Relaxed structures from a DFT study of N2O adsorbed on bare rutile SnO2(110)

They can include metastable forms and reference structures, such as a clean host or a free molecule. Learned potentials proposed many of the starting structures, and made any amorphous part.

A slab (N2O97Sn48), relaxed in r2SCAN+rVV10 with the first 72 atoms held:
147
Lattice="11.7086 0 0 4.0184 10.9974 0 0 0 30" pbc="T T F"
O 7.163 0.916 5
O 9.784 2.749 5
O 12.405 4.582 5
O 3.318 6.415 5
O 5.939 8.248 5
O 8.56 10.081 5
Sn 5.852 0 6.164
Sn 8.473 1.833 6.164
Sn 11.095 3.666 6.164
Sn 13.716 5.498 6.164
Sn 4.628 7.331 6.164
Sn 7.25 9.164 6.164
O 9.682 0.104 6.285
O 4.644 1.728 6.286
O 12.303 1.937 6.285
O 7.265 3.561 6.286
O 3.216 3.77 6.285
O 9.886 5.394 6.286
O 5.837 5.603 6.285
O 12.507 7.226 6.286
O 8.458 7.436 6.285
O 3.42 9.059 6.286
O 11.079 9.269 6.285
O 6.041 10.892 6.286
Sn 11.706 0 6.57
Sn 2.619 1.833 6.57
Sn 5.24 3.666 6.57
Sn 7.861 5.498 6.57
Sn 10.482 7.331 6.57
Sn 13.104 9.164 6.57
O 7.163 0.916 7.616
O 9.784 2.749 7.616
O 12.405 4.582 7.616
O 3.318 6.415 7.616
O 5.939 8.248 7.616
O 8.56 10.08 7.616
O 11.706 0 8.556
O 2.619 1.833 8.556
O 5.24 3.666 8.556
O 7.861 5.499 8.556
O 10.482 7.332 8.556
O 13.103 9.165 8.556
Sn 7.163 0.916 9.634
Sn 9.784 2.749 9.634
Sn 12.405 4.582 9.634
Sn 3.317 6.415 9.634
Sn 5.939 8.248 9.634
Sn 8.56 10.081 9.634
O 9.226 0.756 9.745
O 5.099 1.077 9.744
O 11.848 2.589 9.745
O 7.72 2.91 9.744
O 2.76 4.421 9.745
O 10.341 4.743 9.744
O 5.381 6.254 9.745
O 12.962 6.576 9.744
O 8.002 8.087 9.745
O 3.875 8.409 9.744
O 10.623 9.92 9.745
O 6.496 10.242 9.744
Sn 1.308 0.916 9.898
Sn 3.929 2.749 9.898
Sn 6.551 4.582 9.898
Sn 9.172 6.415 9.898
Sn 11.793 8.248 9.898
Sn 14.414 10.081 9.898
O 11.706 0 11.166
O 2.619 1.833 11.166
O 5.24 3.666 11.166
O 7.861 5.498 11.166
O 10.482 7.331 11.166
O 13.104 9.164 11.166
O 7.171 0.918 11.719
O 9.784 2.746 11.725
O 12.401 4.575 11.719
O 3.32 6.414 11.716
O 5.94 8.246 11.718
O 8.56 10.078 11.716
Sn 5.853 0 12.977
Sn 8.479 1.835 13.004
Sn 11.089 3.662 12.999
Sn 13.715 5.497 12.977
Sn 4.629 7.33 12.985
Sn 7.25 9.163 12.985
O 4.682 1.671 13.133
O 12.264 1.991 13.149
O 7.304 3.506 13.142
O 3.177 3.826 13.142
O 9.924 5.339 13.141
O 5.797 5.659 13.143
O 12.546 7.169 13.132
O 8.419 7.492 13.143
O 3.46 9.002 13.135
O 11.04 9.325 13.142
O 6.082 10.836 13.135
O 9.645 0.158 13.151
Sn 2.62 1.832 13.247
Sn 10.483 7.331 13.249
Sn 13.104 9.161 13.248
Sn 4.018 10.994 13.247
Sn 5.241 3.663 13.25
Sn 7.862 5.497 13.251
O 7.147 0.919 14.32
O 12.409 4.589 14.32
O 3.315 6.419 14.327
O 5.937 8.25 14.329
O 8.557 10.084 14.326
O 9.784 2.755 14.356
O 2.631 1.823 15.265
O 5.241 3.659 15.269
O 7.859 5.5 15.269
O 10.487 7.33 15.268
O 13.114 9.138 15.265
O 4.036 10.974 15.265
Sn 7.156 0.915 16.3
Sn 12.408 4.589 16.297
Sn 3.32 6.42 16.31
Sn 5.942 8.242 16.311
Sn 8.557 10.079 16.309
Sn 9.784 2.742 16.366
O 9.176 0.787 16.513
O 5.132 1.017 16.607
O 11.828 2.652 16.583
O 7.75 2.843 16.601
O 2.724 4.48 16.589
O 10.392 4.693 16.594
O 5.343 6.307 16.595
O 13.006 6.523 16.61
O 7.966 8.141 16.594
O 3.92 8.358 16.619
O 10.582 9.973 16.59
O 6.532 10.181 16.618
Sn 1.312 0.917 16.699
Sn 3.928 2.75 16.72
Sn 6.554 4.574 16.717
Sn 9.177 6.41 16.713
Sn 11.793 8.249 16.719
Sn 14.409 10.084 16.704
O 11.664 0.063 17.876
O 2.608 1.837 17.883
O 5.234 3.672 17.887
O 7.867 5.493 17.882
O 10.482 7.333 17.886
O 13.101 9.177 17.883
O 9.778 2.563 18.765
N 10.796 2.473 19.392
N 11.729 2.4 20.002

A slab (N2O97Sn48), relaxed in r2SCAN+rVV10 with the first 72 atoms held:
147
Lattice="11.7086 0 0 4.0184 10.9974 0 0 0 30" pbc="T T F"
O 7.163 0.916 5
O 9.784 2.749 5
O 12.405 4.582 5
O 3.318 6.415 5
O 5.939 8.248 5
O 8.56 10.081 5
Sn 5.852 0 6.164
Sn 8.473 1.833 6.164
Sn 11.095 3.666 6.164
Sn 13.716 5.498 6.164
Sn 4.628 7.331 6.164
Sn 7.25 9.164 6.164
O 9.682 0.104 6.285
O 4.644 1.728 6.286
O 12.303 1.937 6.285
O 7.265 3.561 6.286
O 3.216 3.77 6.285
O 9.886 5.394 6.286
O 5.837 5.603 6.285
O 12.507 7.226 6.286
O 8.458 7.436 6.285
O 3.42 9.059 6.286
O 11.079 9.269 6.285
O 6.041 10.892 6.286
Sn 11.706 0 6.57
Sn 2.619 1.833 6.57
Sn 5.24 3.666 6.57
Sn 7.861 5.498 6.57
Sn 10.482 7.331 6.57
Sn 13.104 9.164 6.57
O 7.163 0.916 7.616
O 9.784 2.749 7.616
O 12.405 4.582 7.616
O 3.318 6.415 7.616
O 5.939 8.248 7.616
O 8.56 10.08 7.616
O 11.706 0 8.556
O 2.619 1.833 8.556
O 5.24 3.666 8.556
O 7.861 5.499 8.556
O 10.482 7.332 8.556
O 13.103 9.165 8.556
Sn 7.163 0.916 9.634
Sn 9.784 2.749 9.634
Sn 12.405 4.582 9.634
Sn 3.317 6.415 9.634
Sn 5.939 8.248 9.634
Sn 8.56 10.081 9.634
O 9.226 0.756 9.745
O 5.099 1.077 9.744
O 11.848 2.589 9.745
O 7.72 2.91 9.744
O 2.76 4.421 9.745
O 10.341 4.743 9.744
O 5.381 6.254 9.745
O 12.962 6.576 9.744
O 8.002 8.087 9.745
O 3.875 8.409 9.744
O 10.623 9.92 9.745
O 6.496 10.242 9.744
Sn 1.308 0.916 9.898
Sn 3.929 2.749 9.898
Sn 6.551 4.582 9.898
Sn 9.172 6.415 9.898
Sn 11.793 8.248 9.898
Sn 14.414 10.081 9.898
O 11.706 0 11.166
O 2.619 1.833 11.166
O 5.24 3.666 11.166
O 7.861 5.498 11.166
O 10.482 7.331 11.166
O 13.104 9.164 11.166
O 7.16 0.918 11.716
O 9.789 2.758 11.719
O 12.402 4.586 11.727
O 3.307 6.413 11.719
O 5.938 8.251 11.716
O 8.558 10.083 11.718
Sn 5.851 0.002 12.985
Sn 8.474 1.835 12.976
Sn 11.099 3.671 13.005
Sn 13.709 5.496 13.005
Sn 4.626 7.331 12.976
Sn 7.248 9.166 12.985
O 9.642 0.161 13.131
O 4.683 1.673 13.143
O 12.264 1.993 13.142
O 7.303 3.505 13.143
O 3.176 3.825 13.142
O 5.797 5.66 13.131
O 8.416 7.494 13.134
O 3.458 9.005 13.142
O 11.039 9.328 13.134
O 6.079 10.836 13.143
Sn 11.705 0.002 13.25
Sn 5.239 3.668 13.25
O 9.923 5.341 13.152
Sn 7.858 5.5 13.247
O 12.543 7.174 13.152
Sn 10.48 7.335 13.246
Sn 13.103 9.167 13.247
Sn 2.618 1.834 13.251
O 7.165 0.913 14.326
O 9.779 2.737 14.319
O 3.331 6.415 14.319
O 5.941 8.244 14.326
O 8.561 10.079 14.329
O 12.408 4.577 14.36
O 11.7 0.002 15.268
O 2.622 1.828 15.269
O 5.24 3.671 15.268
O 7.841 5.515 15.264
O 10.461 7.361 15.264
O 13.094 9.189 15.264
Sn 7.16 0.914 16.309
Sn 9.781 2.743 16.298
Sn 3.324 6.416 16.298
Sn 5.941 8.249 16.309
Sn 8.555 10.087 16.311
Sn 12.401 4.588 16.375
O 10.355 4.683 16.537
O 13.013 6.542 16.537
O 9.182 0.808 16.611
O 5.136 1.024 16.596
O 11.796 2.638 16.593
O 7.756 2.852 16.589
O 2.731 4.487 16.593
O 5.347 6.314 16.611
O 7.968 8.148 16.619
O 3.916 8.355 16.589
O 10.578 9.973 16.619
O 6.532 10.188 16.596
Sn 1.302 0.922 16.715
Sn 3.926 2.757 16.715
Sn 6.552 4.582 16.72
Sn 9.17 6.412 16.697
Sn 11.796 8.248 16.697
Sn 14.414 10.079 16.72
O 2.612 1.843 17.882
O 5.244 3.662 17.887
O 7.876 5.49 17.883
O 10.524 7.271 17.874
O 13.105 9.148 17.883
O 4.018 10.992 17.887
N 12.27 4.773 18.801
N 11.818 5.395 19.628
O 11.378 5.997 20.516

A slab (N2O97Sn48), relaxed in r2SCAN+rVV10 with the first 72 atoms held:
147
Lattice="11.7086 0 0 4.0184 10.9974 0 0 0 30" pbc="T T F"
O 7.163 0.916 5
O 9.784 2.749 5
O 12.405 4.582 5
O 3.318 6.415 5
O 5.939 8.248 5
O 8.56 10.081 5
Sn 5.852 0 6.164
Sn 8.473 1.833 6.164
Sn 11.095 3.666 6.164
Sn 13.716 5.498 6.164
Sn 4.628 7.331 6.164
Sn 7.25 9.164 6.164
O 9.682 0.104 6.285
O 4.644 1.728 6.286
O 12.303 1.937 6.285
O 7.265 3.561 6.286
O 3.216 3.77 6.285
O 9.886 5.394 6.286
O 5.837 5.603 6.285
O 12.507 7.226 6.286
O 8.458 7.436 6.285
O 3.42 9.059 6.286
O 11.079 9.269 6.285
O 6.041 10.892 6.286
Sn 11.706 0 6.57
Sn 2.619 1.833 6.57
Sn 5.24 3.666 6.57
Sn 7.861 5.498 6.57
Sn 10.482 7.331 6.57
Sn 13.104 9.164 6.57
O 7.163 0.916 7.616
O 9.784 2.749 7.616
O 12.405 4.582 7.616
O 3.318 6.415 7.616
O 5.939 8.248 7.616
O 8.56 10.08 7.616
O 11.706 0 8.556
O 2.619 1.833 8.556
O 5.24 3.666 8.556
O 7.861 5.499 8.556
O 10.482 7.332 8.556
O 13.103 9.165 8.556
Sn 7.163 0.916 9.634
Sn 9.784 2.749 9.634
Sn 12.405 4.582 9.634
Sn 3.317 6.415 9.634
Sn 5.939 8.248 9.634
Sn 8.56 10.081 9.634
O 9.226 0.756 9.745
O 5.099 1.077 9.744
O 11.848 2.589 9.745
O 7.72 2.91 9.744
O 2.76 4.421 9.745
O 10.341 4.743 9.744
O 5.381 6.254 9.745
O 12.962 6.576 9.744
O 8.002 8.087 9.745
O 3.875 8.409 9.744
O 10.623 9.92 9.745
O 6.496 10.242 9.744
Sn 1.308 0.916 9.898
Sn 3.929 2.749 9.898
Sn 6.551 4.582 9.898
Sn 9.172 6.415 9.898
Sn 11.793 8.248 9.898
Sn 14.414 10.081 9.898
O 11.706 0 11.166
O 2.619 1.833 11.166
O 5.24 3.666 11.166
O 7.861 5.498 11.166
O 10.482 7.331 11.166
O 13.104 9.164 11.166
O 7.16 0.918 11.716
O 9.787 2.757 11.719
O 12.404 4.586 11.725
O 3.308 6.414 11.719
O 5.938 8.251 11.716
O 8.558 10.083 11.718
Sn 5.851 0.001 12.985
Sn 8.473 1.834 12.977
Sn 11.099 3.67 12.999
Sn 13.71 5.497 13.004
Sn 4.627 7.331 12.977
Sn 7.248 9.165 12.985
O 9.642 0.162 13.132
O 4.683 1.673 13.143
O 12.264 1.993 13.141
O 7.303 3.505 13.143
O 3.175 3.826 13.142
O 5.798 5.66 13.132
O 8.416 7.493 13.135
O 3.458 9.004 13.143
O 11.038 9.327 13.134
O 6.079 10.836 13.143
Sn 11.705 0.001 13.249
O 9.924 5.341 13.15
Sn 7.859 5.499 13.247
O 12.544 7.174 13.151
Sn 10.48 7.335 13.247
Sn 13.102 9.168 13.248
Sn 2.618 1.834 13.251
Sn 5.238 3.668 13.25
O 7.165 0.912 14.327
O 9.779 2.742 14.319
O 3.333 6.412 14.32
O 5.941 8.244 14.326
O 8.561 10.078 14.329
O 12.405 4.576 14.356
O 11.701 0.002 15.268
O 2.62 1.831 15.269
O 5.238 3.672 15.269
O 7.848 5.509 15.265
O 10.462 7.355 15.265
O 13.092 9.191 15.265
Sn 7.16 0.911 16.31
Sn 9.78 2.742 16.297
Sn 3.323 6.417 16.301
Sn 5.941 8.249 16.309
Sn 8.555 10.087 16.311
Sn 12.403 4.59 16.366
O 13.012 6.544 16.514
O 9.182 0.808 16.61
O 5.136 1.024 16.595
O 11.796 2.639 16.595
O 7.755 2.851 16.589
O 2.729 4.488 16.602
O 10.36 4.679 16.581
O 5.347 6.314 16.608
O 7.966 8.148 16.618
O 3.916 8.356 16.59
O 10.578 9.971 16.619
O 6.532 10.188 16.594
Sn 1.302 0.921 16.713
Sn 3.925 2.757 16.718
Sn 6.551 4.581 16.72
Sn 9.167 6.414 16.698
Sn 11.798 8.245 16.704
Sn 14.413 10.08 16.719
O 2.612 1.839 17.882
O 5.246 3.659 17.887
O 7.872 5.494 17.883
O 10.523 7.268 17.876
O 13.105 9.152 17.883
O 15.725 10.995 17.886
O 12.407 4.761 18.766
N 11.388 4.859 19.39
N 10.454 4.94 19.996
